Relaxed point defects in Zn3MoN4 (Pmn21)

Each is one defect in a periodic cell, named by the atoms that it adds and removes. Nearby atoms may have rearranged, and its site needn't be the most stable one. Unless it was free, the lattice is the bulk crystal's, which may come from another functional.

One N vacancy (Mo8N31Zn24, charge -3), loosely relaxed in r2SCAN+rVV10:
63
Lattice="6.4798 5.6043 -5.2821 6.4798 -5.6043 -5.2821 -6.4798 5.6043 -5.2821" pbc="T T T"
N 6.46 4.646 -14.005
Zn 4.853 3.698 -13.232
Zn 8.115 3.768 -13.21
N 3.241 0.935 -11.395
N 9.72 0.971 -11.348
N 3.241 6.575 -11.345
N 6.461 0.829 -11.205
N 1.569 3.736 -11.207
N 4.914 3.737 -11.206
N 7.981 3.78 -11.191
N 1.548 9.378 -11.216
Zn 8.077 1.879 -10.571
Mo 0.036 4.637 -10.566
Mo 6.449 4.637 -10.567
Zn 3.241 4.659 -10.583
Zn 1.585 7.477 -10.573
Zn 1.666 1.833 -10.499
Zn 4.816 1.833 -10.501
N 6.501 -0.958 -8.723
N 0.025 4.642 -8.695
N 6.455 4.641 -8.696
N 3.241 4.821 -8.551
N -1.714 7.419 -8.636
N 1.702 7.439 -8.55
N 3.241 -0.825 -8.499
N 9.721 -0.813 -8.547
N -1.712 1.824 -8.547
N 1.705 1.832 -8.506
N 4.775 1.832 -8.51
N 8.193 1.822 -8.547
Zn -1.635 3.757 -7.961
Zn 8.115 3.756 -7.962
Zn -0.021 6.547 -7.962
Zn 8.109 -1.906 -7.95
Zn 4.847 -1.836 -7.928
Zn 0.031 0.947 -7.926
Zn 6.448 0.947 -7.926
Mo 9.721 0.942 -7.923
Zn 1.641 3.709 -7.92
Zn 4.839 3.708 -7.92
Mo 3.241 6.568 -7.928
Mo 3.241 0.93 -7.685
N 6.501 -4.776 -5.923
N 4.982 -1.823 -5.909
N -0.001 0.785 -5.904
N 6.483 0.784 -5.904
N -1.545 3.775 -5.932
N 1.527 3.815 -5.906
N 4.956 3.816 -5.905
Zn 3.241 -0.69 -5.476
Zn 1.857 1.744 -5.483
Zn 4.623 1.745 -5.48
Zn 4.884 -3.725 -5.289
Zn -1.583 1.873 -5.291
Mo -0.005 4.668 -5.301
Zn 3.241 4.663 -5.292
Mo 6.489 4.667 -5.302
Zn -3.24 4.691 -5.233
N 3.24 -0.821 -3.353
N 1.715 1.814 -3.353
N -1.701 1.834 -3.269
Zn 0.022 0.941 -2.68
Mo 3.24 0.931 -2.695

One N vacancy (Mo8N31Zn24, charge -1, atomic moments summing to 1.7 μB), loosely relaxed in r2SCAN+rVV10:
63
Lattice="6.4798 5.6043 -5.2821 6.4798 -5.6043 -5.2821 -6.4798 5.6043 -5.2821" pbc="T T T"
N 6.472 4.646 -14.011
Zn 4.852 3.717 -13.233
Zn 8.111 3.752 -13.215
N 3.24 0.946 -11.399
N 9.72 0.96 -11.36
N 3.241 6.563 -11.353
N 6.472 0.81 -11.202
N 1.54 3.754 -11.205
N 4.943 3.755 -11.204
N 8.016 3.792 -11.184
N 1.541 9.381 -11.198
Zn 8.089 1.872 -10.575
Zn 3.241 4.656 -10.587
Mo 6.473 4.65 -10.576
Zn 1.591 7.468 -10.573
Zn 1.638 1.844 -10.526
Zn 4.843 1.845 -10.527
N 6.489 -0.959 -8.729
N 0.008 4.643 -8.717
N 6.473 4.643 -8.717
N 9.72 -0.807 -8.552
N -1.711 1.826 -8.552
N 8.191 1.825 -8.551
N 3.24 4.815 -8.558
N -1.714 7.426 -8.619
N 3.241 -0.819 -8.504
N 1.702 1.838 -8.51
N 4.778 1.839 -8.512
N 1.701 7.436 -8.55
Zn 8.109 -1.888 -7.951
Zn -0.015 6.545 -7.956
Zn 4.85 -1.852 -7.933
Zn 0.013 0.944 -7.94
Zn 6.467 0.944 -7.94
Mo 9.721 0.945 -7.929
Zn -1.634 3.747 -7.945
Zn 1.635 3.734 -7.926
Zn 4.846 3.734 -7.926
Zn 8.115 3.748 -7.946
Mo 3.241 6.562 -7.935
Mo 3.24 0.943 -7.782
N 6.489 -4.795 -5.92
N 4.946 -1.812 -5.902
N 0.03 0.803 -5.906
N 6.452 0.803 -5.906
N -1.538 3.777 -5.916
N 1.539 3.765 -5.899
N 4.943 3.765 -5.899
Zn 3.241 -0.765 -5.403
Zn 1.793 1.773 -5.422
Zn 4.689 1.773 -5.422
Zn 4.872 -3.732 -5.293
Mo 6.49 -0.954 -5.294
Zn -1.589 1.864 -5.291
Mo 0.006 4.653 -5.299
Zn 3.241 4.666 -5.297
Mo 6.477 4.653 -5.299
Zn -3.239 4.682 -5.249
N 3.24 -0.812 -3.327
N -1.7 1.832 -3.269
N 1.716 1.82 -3.336
Zn 0.016 0.94 -2.674
Mo 3.241 0.941 -2.686

One N vacancy (Mo8N31Zn24, charge -2, atomic moments summing to 0.9 μB), loosely relaxed in r2SCAN+rVV10:
63
Lattice="6.4798 5.6043 -5.2821 6.4798 -5.6043 -5.2821 -6.4798 5.6043 -5.2821" pbc="T T T"
N 6.465 4.639 -14.004
Zn 4.852 3.705 -13.227
Zn 8.118 3.753 -13.219
N 3.24 0.942 -11.39
N 9.72 0.966 -11.358
N 3.241 6.573 -11.344
N 6.458 0.825 -11.199
N 1.551 3.758 -11.199
N 4.933 3.759 -11.198
N 7.995 3.774 -11.192
N 1.544 9.376 -11.213
Zn 8.082 1.868 -10.573
Zn 3.241 4.663 -10.585
Mo 6.476 4.65 -10.576
Zn 1.575 7.469 -10.578
Zn 1.653 1.849 -10.511
Zn 4.828 1.85 -10.512
N 6.495 -0.966 -8.722
N 0.011 4.634 -8.71
N 6.471 4.634 -8.711
N -1.713 1.819 -8.55
N 3.241 4.809 -8.554
N -1.715 7.421 -8.62
N 1.7 7.427 -8.553
N 3.24 -0.833 -8.512
N 9.721 -0.812 -8.548
N 1.702 1.823 -8.497
N 4.777 1.825 -8.497
N 8.192 1.818 -8.549
Zn -1.64 3.749 -7.957
Zn 8.121 3.748 -7.958
Zn -0.02 6.539 -7.958
Zn 4.842 -1.851 -7.936
Zn 8.109 -1.899 -7.945
Zn 0.017 0.936 -7.933
Zn 6.462 0.936 -7.933
Mo 9.721 0.94 -7.923
Zn 1.637 3.72 -7.923
Zn 4.845 3.72 -7.923
Mo 3.241 6.559 -7.937
Mo 3.241 0.94 -7.736
N 6.503 -4.781 -5.917
N 4.969 -1.831 -5.909
N 0.049 0.809 -5.904
N 6.433 0.808 -5.904
N -1.542 3.773 -5.93
N 1.526 3.808 -5.907
N 4.957 3.805 -5.906
Zn 3.242 -0.717 -5.478
Zn 1.853 1.793 -5.433
Zn 4.628 1.791 -5.431
Zn 4.878 -3.736 -5.291
Mo 6.488 -0.955 -5.293
Zn -1.573 1.866 -5.296
Mo -0.008 4.664 -5.299
Zn 3.241 4.669 -5.296
Mo 6.491 4.663 -5.299
Zn -3.239 4.685 -5.241
N 3.24 -0.814 -3.351
N -1.699 1.824 -3.271
N 1.717 1.816 -3.338
Zn 0.021 0.935 -2.676
Mo 3.241 0.93 -2.684

One Zn vacancy (Mo8N32Zn23, charge -2), loosely relaxed in r2SCAN+rVV10:
63
Lattice="6.4798 5.6043 -5.2821 6.4798 -5.6043 -5.2821 -6.4798 5.6043 -5.2821" pbc="T T T"
N 6.479 4.629 -13.987
Zn 4.845 3.749 -13.249
Zn 8.096 3.729 -13.203
N 9.717 1.11 -11.461
N 3.238 0.97 -11.361
N 3.238 6.565 -11.333
N 6.476 0.821 -11.221
N 1.533 3.77 -11.195
N 4.944 3.771 -11.194
N 8.01 3.764 -11.182
N 1.578 9.395 -11.199
Zn 8.098 1.816 -10.565
Zn 1.596 1.863 -10.575
Zn 4.881 1.863 -10.576
Zn 3.238 4.681 -10.561
Mo 6.475 4.651 -10.578
Zn 1.607 7.484 -10.602
N 6.477 -0.976 -8.705
N -0.004 4.649 -8.727
N 6.479 4.65 -8.727
N -1.69 1.823 -8.553
N 1.712 1.832 -8.551
N 4.764 1.833 -8.552
N 8.166 1.821 -8.552
N -1.712 7.428 -8.555
N 1.682 7.447 -8.591
N 3.238 -0.802 -8.531
N 3.238 4.781 -8.537
N 9.718 -0.789 -8.417
Zn 8.112 -1.855 -7.967
Zn 0.001 0.925 -7.953
Zn 6.474 0.924 -7.954
Mo 3.236 6.585 -7.955
Zn 4.859 -1.875 -7.92
Mo 9.718 0.927 -7.927
Mo 3.238 0.953 -7.927
Zn -1.626 3.726 -7.927
Zn 8.101 3.725 -7.928
Zn 1.653 3.763 -7.905
Zn 4.823 3.763 -7.904
Zn 0.011 6.547 -7.943
N 3.237 0.953 -6.069
N 1.362 3.7 -5.951
N 6.48 -4.783 -5.938
N 4.946 -1.839 -5.899
N -0.001 0.795 -5.922
N 6.476 0.795 -5.923
N 5.115 3.702 -5.95
N -1.581 3.79 -5.915
Zn 4.856 -3.788 -5.284
Zn 3.238 -0.953 -5.298
Mo 6.482 -0.953 -5.296
Zn -1.611 1.879 -5.318
Zn 1.616 1.871 -5.283
Zn 4.858 1.872 -5.285
Zn -3.242 4.675 -5.28
Mo -0.008 4.652 -5.301
Mo 6.486 4.652 -5.3
N 3.238 -0.804 -3.273
N -1.687 1.842 -3.307
N 1.708 1.823 -3.271
Zn -0.014 0.943 -2.659
Mo 3.239 0.948 -2.65

One Mo vacancy (Mo7N32Zn24, charge -5, atomic moments summing to 0.7 μB), loosely relaxed in r2SCAN+rVV10:
63
Lattice="6.4798 5.6043 -5.2821 6.4798 -5.6043 -5.2821 -6.4798 5.6043 -5.2821" pbc="T T T"
N 6.476 4.643 -13.949
Zn 4.818 3.743 -13.2
Zn 8.134 3.743 -13.199
N 3.22 0.934 -11.374
N 9.74 0.942 -11.371
N 3.271 6.584 -11.37
N 1.705 3.67 -11.271
N 6.479 0.918 -11.178
N 4.959 3.798 -11.185
N 8.003 3.8 -11.184
N 1.523 9.401 -11.17
Zn 1.555 1.928 -10.587
Zn 4.851 1.865 -10.597
Zn 8.106 1.867 -10.596
Zn 3.148 4.679 -10.594
Mo 6.48 4.665 -10.557
Zn 1.533 7.355 -10.611
Mo -0.003 10.257 -10.537
N 6.478 -0.942 -8.908
N 6.476 4.634 -8.697
N 3.239 -0.806 -8.559
N 9.715 -0.805 -8.56
N -1.69 1.794 -8.563
N 1.682 1.793 -8.563
N 4.73 1.836 -8.592
N 8.221 1.835 -8.59
N 3.295 4.802 -8.556
N -1.756 7.469 -8.566
N 1.75 7.468 -8.564
Zn -0.004 6.52 -8.193
Zn -1.626 3.749 -8.122
Zn 1.62 3.751 -8.128
N -0.004 4.658 -7.962
Zn 5.007 -1.781 -7.87
Zn 7.949 -1.782 -7.868
Zn 6.476 0.797 -7.865
Zn -0.004 0.946 -7.916
Mo 3.228 0.945 -7.944
Mo 9.725 0.944 -7.943
Zn 4.863 3.7 -7.896
Zn 8.088 3.699 -7.895
Mo 3.262 6.558 -7.938
N 3.2 0.982 -6.088
N 4.787 -1.919 -5.986
N 6.473 0.907 -5.981
N 6.477 -4.82 -5.901
N -0.003 0.82 -5.898
N -1.607 3.75 -5.873
N 1.604 3.753 -5.877
N 4.95 3.8 -5.889
Mo -0.002 4.685 -5.579
Zn 4.926 -3.668 -5.304
Zn 3.332 -0.921 -5.31
Zn 4.935 1.757 -5.331
Zn -1.614 1.89 -5.274
Zn 1.605 1.893 -5.275
Zn -3.242 4.659 -5.288
Zn 3.236 4.664 -5.289
N 3.178 -0.806 -3.274
N -1.682 1.827 -3.266
N 1.677 1.823 -3.267
Mo 3.214 0.952 -2.658
Zn -0.003 0.941 -2.628

One interstitial N atom (Mo8N33Zn24, charge +1), loosely relaxed in r2SCAN+rVV10:
65
Lattice="6.4798 5.6043 -5.2821 6.4798 -5.6043 -5.2821 -6.4798 5.6043 -5.2821" pbc="T T T"
N 6.461 4.674 -13.998
Zn 4.854 3.737 -13.246
Zn 8.078 3.776 -13.219
N 3.2 0.971 -11.385
N 3.2 6.589 -11.378
N 9.651 1.031 -11.338
N 1.435 3.749 -11.282
N 6.445 0.824 -11.227
N 4.904 3.79 -11.195
N 7.962 3.815 -11.204
N 1.519 9.403 -11.2
Zn 3.15 4.641 -10.932
Zn 1.557 1.858 -10.622
Zn 4.832 1.876 -10.609
Zn 8.008 1.914 -10.573
Mo 6.441 4.689 -10.587
Zn 1.573 7.498 -10.555
N 6.471 -0.95 -8.78
N -0.077 4.675 -8.762
N 2.767 4.917 -8.823
N 6.506 4.67 -8.731
N 3.215 -0.793 -8.571
N 9.697 -0.792 -8.567
N 1.668 1.799 -8.613
N 4.787 1.754 -8.599
N -1.735 1.851 -8.566
N 8.165 1.86 -8.566
N -1.742 7.443 -8.557
N 1.646 7.506 -8.558
N 3.81 4.807 -8.157
Zn 8.07 -1.887 -8.021
Zn 4.851 -1.787 -7.956
Zn 6.503 0.894 -7.958
Mo 3.217 0.954 -7.962
Mo 9.694 0.97 -7.962
Zn -1.689 3.765 -7.957
Zn -0.021 6.575 -7.968
Zn -0.039 0.929 -7.946
Zn 1.338 3.59 -7.939
Zn 8.134 3.772 -7.926
Mo 3.256 6.714 -7.887
Zn 5.214 3.467 -7.81
N 3.207 0.97 -6.117
N 1.533 3.8 -5.976
N 6.415 -4.793 -5.93
N 4.887 -1.799 -5.942
N -0.036 0.835 -5.923
N 6.457 0.816 -5.944
N -1.555 3.799 -5.946
N 4.952 3.743 -5.844
Zn 4.836 -3.709 -5.303
Zn 3.187 -0.91 -5.317
Mo 6.421 -0.936 -5.339
Zn 4.828 1.828 -5.275
Zn -1.648 1.895 -5.32
Zn 1.59 1.884 -5.319
Zn -3.256 4.688 -5.311
Mo -0.02 4.675 -5.345
Zn 3.231 4.668 -5.319
Mo 6.472 4.67 -5.281
N 3.216 -0.783 -3.305
N 1.67 1.824 -3.312
N -1.721 1.915 -3.305
Zn -0.024 0.953 -2.658
Mo 3.207 0.964 -2.671

One interstitial N atom (Mo8N33Zn24, charge +3), loosely relaxed in r2SCAN+rVV10:
65
Lattice="6.4798 5.6043 -5.2821 6.4798 -5.6043 -5.2821 -6.4798 5.6043 -5.2821" pbc="T T T"
N 6.493 4.535 -13.972
Zn 8.166 3.701 -13.155
Mo 3.25 6.524 -13.197
Zn 4.813 3.705 -13.15
N 3.293 0.932 -11.329
N 9.701 0.916 -11.348
N 3.241 6.546 -11.348
N 6.494 0.773 -11.187
N 4.968 3.743 -11.154
N 8.034 3.745 -11.154
N 1.571 3.818 -11.189
N 1.544 9.312 -11.15
N 0.579 0.896 -10.858
Zn 8.057 1.825 -10.553
Mo 6.501 4.617 -10.562
Mo 0.015 4.66 -10.553
Zn 3.298 4.704 -10.559
Zn 4.95 1.833 -10.526
Zn 1.629 7.379 -10.522
Mo 0.045 10.102 -10.49
Zn 2.096 2.169 -10.361
N 6.487 -0.973 -8.698
N 0.005 4.641 -8.716
N 6.495 4.627 -8.683
N 3.232 -0.807 -8.529
N 9.736 -0.825 -8.525
N -1.669 1.8 -8.538
N 1.737 1.847 -8.457
N 4.797 1.809 -8.512
N 8.21 1.806 -8.533
N 3.256 4.771 -8.535
N -1.71 7.424 -8.524
N 1.693 7.409 -8.518
Zn 4.853 -1.861 -7.937
Zn 8.115 -1.869 -7.919
Mo 3.279 0.93 -7.883
Zn 6.509 0.909 -7.914
Zn 0.027 0.975 -7.89
Zn -1.608 3.734 -7.896
Zn 4.863 3.718 -7.918
Zn 8.123 3.705 -7.929
Zn 1.62 3.775 -7.869
Mo -3.229 6.531 -7.908
Zn -0.014 6.531 -7.908
Mo 3.22 6.526 -7.929
N 3.27 0.936 -6.034
N 4.948 -1.806 -5.922
N 0.017 0.782 -5.877
N 6.483 0.8 -5.89
N -1.524 3.769 -5.9
N 1.552 3.763 -5.878
N 4.969 3.758 -5.872
Zn 3.232 -0.924 -5.257
Zn -1.632 1.876 -5.337
Zn 1.654 1.871 -5.296
Mo 0.014 4.635 -5.267
Zn -3.202 4.656 -5.259
Zn 3.236 4.654 -5.25
Zn 4.491 -3.517 -5.165
Zn 4.874 1.804 -5.246
N -1.775 1.85 -3.306
N 3.248 -0.828 -3.233
N 1.725 1.823 -3.24
Zn -0.037 0.992 -3.128
N -0.398 0.968 -0.939

One interstitial N atom (Mo8N33Zn24, charge -3), loosely relaxed in r2SCAN+rVV10:
65
Lattice="6.4798 5.6043 -5.2821 6.4798 -5.6043 -5.2821 -6.4798 5.6043 -5.2821" pbc="T T T"
N 6.369 4.582 -14.064
Zn 4.807 3.671 -13.222
Zn 8.092 3.894 -13.24
Mo 3.241 6.521 -13.198
N 3.239 0.945 -11.396
N 3.24 6.529 -11.35
N 6.492 0.806 -11.203
N 9.719 1.01 -11.242
N 1.496 3.756 -11.237
N 4.985 3.757 -11.237
N 8.015 3.822 -11.186
N 1.533 9.385 -11.22
Zn 8.069 1.9 -10.558
Mo 0.019 4.655 -10.555
Mo 6.463 4.655 -10.556
Zn 1.658 7.498 -10.512
Zn 1.651 1.881 -10.428
Zn 4.825 1.884 -10.424
Zn 3.24 4.515 -10.433
N 3.242 2.91 -8.99
N 6.59 -1.024 -8.782
N 0.048 4.619 -8.696
N 6.431 4.619 -8.697
N 3.239 -0.795 -8.595
N 9.72 -0.834 -8.579
N 3.236 5.265 -8.55
N -1.707 7.388 -8.581
N 1.432 1.468 -8.5
N 5.048 1.465 -8.497
N -1.744 1.837 -8.537
N 8.224 1.837 -8.536
N 1.625 7.594 -8.526
Zn 4.867 -1.71 -7.958
Mo 3.24 1.065 -8.002
Zn 1.68 3.614 -8.015
Zn 4.802 3.611 -8.013
Zn 8.153 -1.934 -7.94
Zn -1.611 3.743 -7.942
Zn 8.09 3.743 -7.942
Zn 0.03 6.553 -7.937
Zn -0.188 0.783 -7.839
Zn 6.67 0.782 -7.838
Mo 3.239 6.836 -7.85
N 3.239 1.023 -6.094
N 1.55 3.769 -5.993
N 4.93 3.768 -5.991
N 6.466 -4.798 -5.922
N 4.946 -1.782 -5.903
N -1.533 3.782 -5.937
N -0.065 0.814 -5.832
N 6.546 0.814 -5.832
Zn 3.24 -0.862 -5.353
Zn 3.24 4.698 -5.365
Zn 4.89 -3.705 -5.277
Zn 1.605 1.866 -5.339
Zn 4.874 1.865 -5.34
Mo 0.029 4.65 -5.342
Zn -3.24 4.669 -5.279
Mo 6.452 4.65 -5.341
Zn -1.658 1.894 -5.23
N 3.24 -0.84 -3.3
N 1.705 1.782 -3.298
N -1.627 1.99 -3.246
Zn -0.032 0.948 -2.656
Mo 3.24 0.915 -2.669

One interstitial N atom (Mo8N33Zn24, charge +2, atomic moments summing to 0.8 μB), loosely relaxed in r2SCAN+rVV10:
65
Lattice="6.4798 5.6043 -5.2821 6.4798 -5.6043 -5.2821 -6.4798 5.6043 -5.2821" pbc="T T T"
N 6.457 4.67 -14.006
Zn 4.848 3.74 -13.258
Zn 8.065 3.797 -13.22
N 3.205 0.975 -11.385
N 9.68 1.068 -11.367
N 3.204 6.595 -11.37
N 1.431 3.755 -11.279
N 6.454 0.831 -11.21
N 4.914 3.792 -11.207
N 7.964 3.808 -11.212
N 1.518 9.405 -11.198
Zn 3.158 4.636 -11.034
Zn 1.569 1.865 -10.62
Zn 4.832 1.881 -10.604
Zn 8.011 1.92 -10.559
Mo 6.443 4.688 -10.589
Zn 1.576 7.502 -10.582
N 2.77 4.776 -8.882
N 6.459 -0.947 -8.764
N -0.065 4.69 -8.752
N 6.501 4.67 -8.731
N 3.208 -0.796 -8.569
N 9.691 -0.776 -8.568
N 1.66 1.798 -8.609
N 4.781 1.768 -8.593
N -1.733 1.861 -8.559
N 8.167 1.866 -8.56
N -1.731 7.449 -8.562
N 1.671 7.484 -8.554
N 3.775 4.744 -8.23
Zn 8.061 -1.89 -8.025
Zn 6.504 0.897 -7.954
Mo 3.214 0.958 -7.961
Mo 9.696 0.986 -7.957
Zn 4.845 -1.779 -7.939
Zn -0.052 0.917 -7.943
Zn 1.258 3.542 -7.886
Zn -1.69 3.775 -7.948
Zn 8.144 3.779 -7.926
Zn -0.032 6.573 -7.939
Mo 3.24 6.703 -7.899
Zn 5.256 3.454 -7.792
N 3.203 0.969 -6.122
N 1.536 3.812 -5.958
N 6.423 -4.79 -5.931
N 4.894 -1.79 -5.931
N -0.037 0.836 -5.918
N 6.455 0.831 -5.935
N -1.553 3.804 -5.936
N 4.94 3.755 -5.861
Zn 4.878 -3.688 -5.282
Zn 3.185 -0.909 -5.313
Mo 6.427 -0.922 -5.331
Zn 4.819 1.833 -5.278
Zn -1.646 1.9 -5.322
Zn 1.593 1.884 -5.313
Zn -3.258 4.697 -5.31
Mo -0.024 4.681 -5.33
Zn 3.233 4.663 -5.311
Mo 6.472 4.673 -5.291
N 3.219 -0.775 -3.304
N 1.673 1.826 -3.312
N -1.736 1.899 -3.279
Zn -0.008 0.945 -2.657
Mo 3.213 0.971 -2.671

One interstitial N atom (Mo8N33Zn24, charge -2, atomic moments summing to 0.8 μB), loosely relaxed in r2SCAN+rVV10:
65
Lattice="6.4798 5.6043 -5.2821 6.4798 -5.6043 -5.2821 -6.4798 5.6043 -5.2821" pbc="T T T"
N 6.397 4.598 -14.049
Zn 4.818 3.689 -13.215
Zn 8.093 3.866 -13.228
Mo 3.241 6.531 -13.198
N 3.239 0.943 -11.396
N 9.719 0.999 -11.268
N 3.24 6.544 -11.35
N 6.496 0.802 -11.205
N 1.511 3.754 -11.219
N 4.97 3.754 -11.219
N 8.012 3.817 -11.187
N 1.527 9.384 -11.217
Zn 8.076 1.896 -10.562
Mo 0.02 4.653 -10.554
Mo 6.461 4.653 -10.554
Zn 1.627 1.852 -10.472
Zn 4.852 1.852 -10.472
Zn 3.24 4.542 -10.472
Zn 1.65 7.494 -10.523
N 3.244 2.773 -8.985
N 6.562 -1.008 -8.767
N 0.047 4.628 -8.697
N 6.431 4.628 -8.697
N 3.239 -0.773 -8.611
N 9.719 -0.828 -8.564
N 3.235 5.171 -8.555
N -1.705 7.401 -8.578
N 1.434 1.577 -8.493
N 5.047 1.573 -8.492
N -1.744 1.843 -8.545
N 8.225 1.842 -8.544
N 1.647 7.569 -8.526
Mo 3.24 1.032 -7.993
Zn 1.684 3.647 -7.988
Zn 4.797 3.646 -7.987
Zn 8.142 -1.916 -7.933
Zn 4.865 -1.739 -7.945
Zn -1.613 3.746 -7.944
Zn 8.092 3.747 -7.945
Zn 0.022 6.555 -7.941
Mo 3.239 6.778 -7.868
Zn -0.176 0.812 -7.849
Zn 6.658 0.81 -7.849
N 3.24 1.01 -6.103
N 1.555 3.772 -5.972
N 4.925 3.772 -5.972
N 6.464 -4.802 -5.923
N 4.948 -1.787 -5.905
N -1.527 3.78 -5.934
N -0.055 0.808 -5.842
N 6.536 0.808 -5.841
Zn 4.883 -3.708 -5.28
Zn 3.24 -0.872 -5.342
Zn 1.609 1.866 -5.33
Zn 4.871 1.866 -5.331
Mo 0.027 4.65 -5.331
Zn -3.24 4.665 -5.31
Zn 3.24 4.696 -5.331
Mo 6.454 4.65 -5.331
Zn -1.65 1.889 -5.241
N 3.24 -0.83 -3.299
N 1.705 1.796 -3.295
N -1.65 1.964 -3.245
Mo 3.24 0.925 -2.67
Zn -0.023 0.951 -2.659

One interstitial Zn atom (Mo8N32Zn25, charge +1, atomic moments summing to 0.9 μB), loosely relaxed in r2SCAN+rVV10:
65
Lattice="6.4798 5.6043 -5.2821 6.4798 -5.6043 -5.2821 -6.4798 5.6043 -5.2821" pbc="T T T"
N 6.505 4.531 -14.09
Zn 4.849 3.743 -13.259
Zn 8.164 3.746 -13.258
N 3.285 0.966 -11.386
N 9.718 0.968 -11.38
N 3.247 6.587 -11.431
N 4.976 3.829 -11.252
N 8.035 3.829 -11.251
N 1.573 9.384 -11.264
N 6.498 0.926 -11.246
N 1.567 3.807 -11.212
Zn 3.276 4.705 -10.653
Zn 1.646 1.891 -10.644
Zn 4.877 1.936 -10.612
Zn 8.118 1.933 -10.61
Mo 6.506 4.703 -10.627
Zn 1.628 7.48 -10.613
N 0.022 4.695 -8.764
N 6.509 4.684 -8.776
N 6.502 -0.88 -8.67
N 3.269 -0.786 -8.618
N 9.739 -0.791 -8.617
N -1.673 1.857 -8.608
N 1.713 1.86 -8.606
N 4.786 1.875 -8.601
N 8.213 1.866 -8.599
N 3.326 4.861 -8.63
N -1.694 7.447 -8.601
N 1.742 7.447 -8.596
Zn 0.02 0.78 -8.277
Zn -1.709 3.841 -8.104
Zn 1.755 3.848 -8.103
Mo 3.268 0.972 -8.005
Zn 6.495 1.018 -7.956
Mo 9.735 0.967 -8.004
Zn 4.894 3.773 -7.994
Zn 8.122 3.766 -7.993
Zn 0.024 6.586 -7.976
Zn 4.879 -1.81 -7.947
Zn 8.126 -1.809 -7.944
Mo 3.264 6.59 -7.947
Zn 0.023 2.658 -6.829
N 3.277 0.987 -6.149
N -1.462 3.79 -5.968
N 1.506 3.792 -5.967
N 4.956 3.786 -5.983
N 6.507 -4.795 -5.933
N 4.963 -1.8 -5.932
N 6.502 0.844 -5.95
N 0.023 0.87 -5.934
Zn 4.886 -3.718 -5.363
Zn 3.258 -0.896 -5.375
Mo 6.507 4.634 -5.383
Zn -3.205 4.67 -5.358
Zn 3.251 4.668 -5.358
Mo 6.504 -0.91 -5.339
Zn 4.898 1.883 -5.337
Zn -1.743 1.856 -5.205
Zn 1.786 1.857 -5.203
Mo 0.021 4.84 -5.227
N 3.204 -0.744 -3.351
N -1.676 1.883 -3.245
N 1.721 1.883 -3.243
Zn 0.022 0.962 -2.684
Mo 3.264 0.985 -2.67

One interstitial Mo atom (Mo9N32Zn24, charge +6), loosely relaxed in r2SCAN+rVV10:
65
Lattice="6.4798 5.6043 -5.2821 6.4798 -5.6043 -5.2821 -6.4798 5.6043 -5.2821" pbc="T T T"
N 6.481 4.485 -13.95
Zn 4.804 3.656 -13.155
Zn 8.158 3.656 -13.156
Mo 3.261 6.558 -13.176
Zn 1.699 1.908 -11.47
N 3.218 6.551 -11.354
N 1.506 3.846 -11.264
N 6.482 0.807 -11.209
N 4.95 3.729 -11.157
N 8.014 3.729 -11.158
N 1.493 9.474 -11.149
Zn 3.261 4.636 -10.596
Zn 1.618 7.546 -10.608
Zn 4.857 1.832 -10.536
Zn 8.106 1.832 -10.536
Mo 6.482 4.536 -10.468
Mo 0.002 10.32 -10.483
Mo 0.002 2.324 -9.314
N 0.002 4.286 -8.86
N 6.481 -0.857 -8.715
N 6.481 4.549 -8.616
N 3.24 4.741 -8.602
N -1.677 7.401 -8.618
N 1.679 7.4 -8.618
N 3.182 -0.765 -8.517
N 9.781 -0.765 -8.517
N 4.711 1.825 -8.527
N 8.251 1.824 -8.527
N -1.49 1.809 -8.406
N 1.492 1.806 -8.405
Zn 4.847 -1.764 -8.086
Zn 8.114 -1.763 -8.085
Zn 6.481 1.037 -7.991
Mo 3.171 6.495 -8.012
Mo 3.222 0.953 -7.894
Zn 4.835 3.732 -7.869
Zn 8.127 3.731 -7.871
Zn -1.701 3.909 -7.76
Zn 1.705 3.91 -7.76
Zn 0.001 6.766 -7.848
Zn -0.001 0.45 -7.515
Zn 4.784 -3.697 -6.188
N -3.133 6.493 -6.157
N 3.136 6.494 -6.158
N 3.262 0.947 -6.072
N 4.978 -1.757 -5.981
N 6.48 0.939 -5.969
N 4.99 3.871 -5.865
N -1.555 3.779 -5.83
N 1.558 3.78 -5.831
N 6.481 -4.524 -5.573
N 0.001 0.77 -5.64
Mo 6.483 -0.81 -5.466
Zn 3.222 -0.967 -5.315
Zn -1.648 1.89 -5.267
Zn 1.649 1.891 -5.267
Zn 4.863 1.941 -5.326
Zn -3.26 4.697 -5.25
Mo 0.002 4.685 -5.279
Zn 3.263 4.697 -5.25
N 3.243 -0.863 -3.319
N -1.723 1.858 -3.18
N 1.725 1.859 -3.179
Zn 0.002 0.916 -3.111
Mo 3.311 0.891 -2.729
